Relaxed structures from a DFT study of these cases:
- bulk wurtzite Al0.75Sc0.25N; ordered alloy with zigzag chains of the rarer cation, stress-free
- bulk AlB2-type ZrB2; stress-free
- a shorted capacitor of wurtzite Al0.75Sc0.25N (0001) between Zr-ended ZrB2(0001) electrodes; 8 cation planes thick, ordered alloy with zigzag chains of the rarer cation, AlB2-type ZrB2 strained to fit the film, abrupt single-domain model

They can include metastable forms, forms that only their symmetry keeps from distorting, and reference structures, such as a clean host or a free molecule. Many lattices were held, and may come from another functional. Learned potentials proposed many of the starting structures, and made any amorphous part.

A periodic stack of film and electrode (24 Al, 24 B, 32 N, 8 Sc and 16 Zr atoms), relaxed in r2SCAN+rVV10 with its third lattice vector free:
104
Lattice="6.4267 0 0 -3.2458 5.5843 0 1.6189 0.9397 32.9371" pbc="T T T"
N 4.821 2.801 1.798
N 1.613 2.928 1.753
N 0.099 5.535 1.752
N 3.139 5.559 2.084
Al 0.013 3.741 2.39
Sc 1.694 0.983 2.474
Al 4.806 0.954 2.451
Al 3.208 3.702 2.451
N 4.682 1.004 4.309
N 3.192 3.569 4.309
N -0.022 3.72 4.307
N 1.687 0.978 4.544
Al 4.792 2.783 4.944
Sc 3.121 5.548 4.913
Al 1.59 2.82 4.978
Al -0.006 5.567 4.979
N 4.818 2.798 6.846
N 1.59 2.937 6.834
N 0.095 5.509 6.834
N 3.102 5.536 7.005
Sc 1.656 0.96 7.435
Al 4.802 0.94 7.482
Al -0.002 3.732 7.472
Al 3.196 3.702 7.482
N 4.7 0.999 9.346
N 3.196 3.585 9.346
N -0.026 3.718 9.372
N 1.683 0.976 9.518
Al 1.594 2.808 9.999
Al 4.791 2.782 9.978
Al -0.015 5.576 9.999
Sc 3.135 5.554 9.969
N 4.816 2.796 11.88
N 1.593 2.92 11.866
N 0.082 5.52 11.866
N 3.112 5.542 12.051
Al 4.801 0.943 12.513
Sc 1.657 0.961 12.531
Al -0.003 3.731 12.488
Al 3.197 3.701 12.513
N 4.694 1 14.373
N 3.194 3.58 14.372
N -0.025 3.719 14.394
N 1.665 0.966 14.641
Al 1.591 2.829 15.038
Al 4.79 2.782 15.013
Al 0.002 5.564 15.037
Sc 3.096 5.532 15.054
N 4.832 2.805 16.912
N 1.618 2.965 16.897
N 0.132 5.518 16.896
N 3.115 5.543 17.137
Sc 1.685 0.976 17.393
Al 4.816 0.961 17.606
Al 0.013 3.739 17.558
Al 3.224 3.703 17.606
Zr 4.819 2.805 20.021
Zr 3.191 5.594 19.98
Zr 1.61 2.814 20.054
Zr -0.005 5.594 20.054
B 1.616 0.941 21.714
B 4.839 0.945 21.721
B 3.222 1.877 21.723
B 6.431 1.871 21.714
B -0.007 3.733 21.725
B 3.215 3.738 21.722
B 1.602 4.67 21.714
B 4.805 4.668 21.714
Zr 1.607 2.805 23.495
Zr 4.821 2.806 23.494
Zr -0.016 5.597 23.494
Zr 3.198 5.598 23.494
B 1.619 0.944 25.248
B 4.832 0.945 25.246
B -0.004 3.736 25.248
B 3.21 3.736 25.246
B 3.217 1.876 25.257
B 6.43 1.877 25.255
B 1.594 4.668 25.257
B 4.807 4.668 25.256
Zr 1.606 2.807 27.021
Zr 4.819 2.807 27.01
Zr -0.017 5.599 27.02
Zr 3.196 5.598 27.019
B 1.62 0.944 28.744
B 4.832 0.944 28.751
B 3.218 1.877 28.773
B 6.43 1.875 28.765
B -0.005 3.736 28.754
B 3.211 3.735 28.752
B 1.595 4.668 28.773
B 4.808 4.667 28.766
Zr 1.604 2.796 30.462
Zr 4.824 2.802 30.461
Zr -0.024 5.597 30.464
Zr 3.202 5.602 30.455
N 6.354 1.936 32.132
N 4.829 4.562 32.136
N 3.309 1.92 32.219
N 1.595 4.659 32.212
Al 4.856 0.945 32.822
Al 3.228 3.747 32.824
Al 6.416 3.727 32.839
Sc 4.77 6.509 32.921
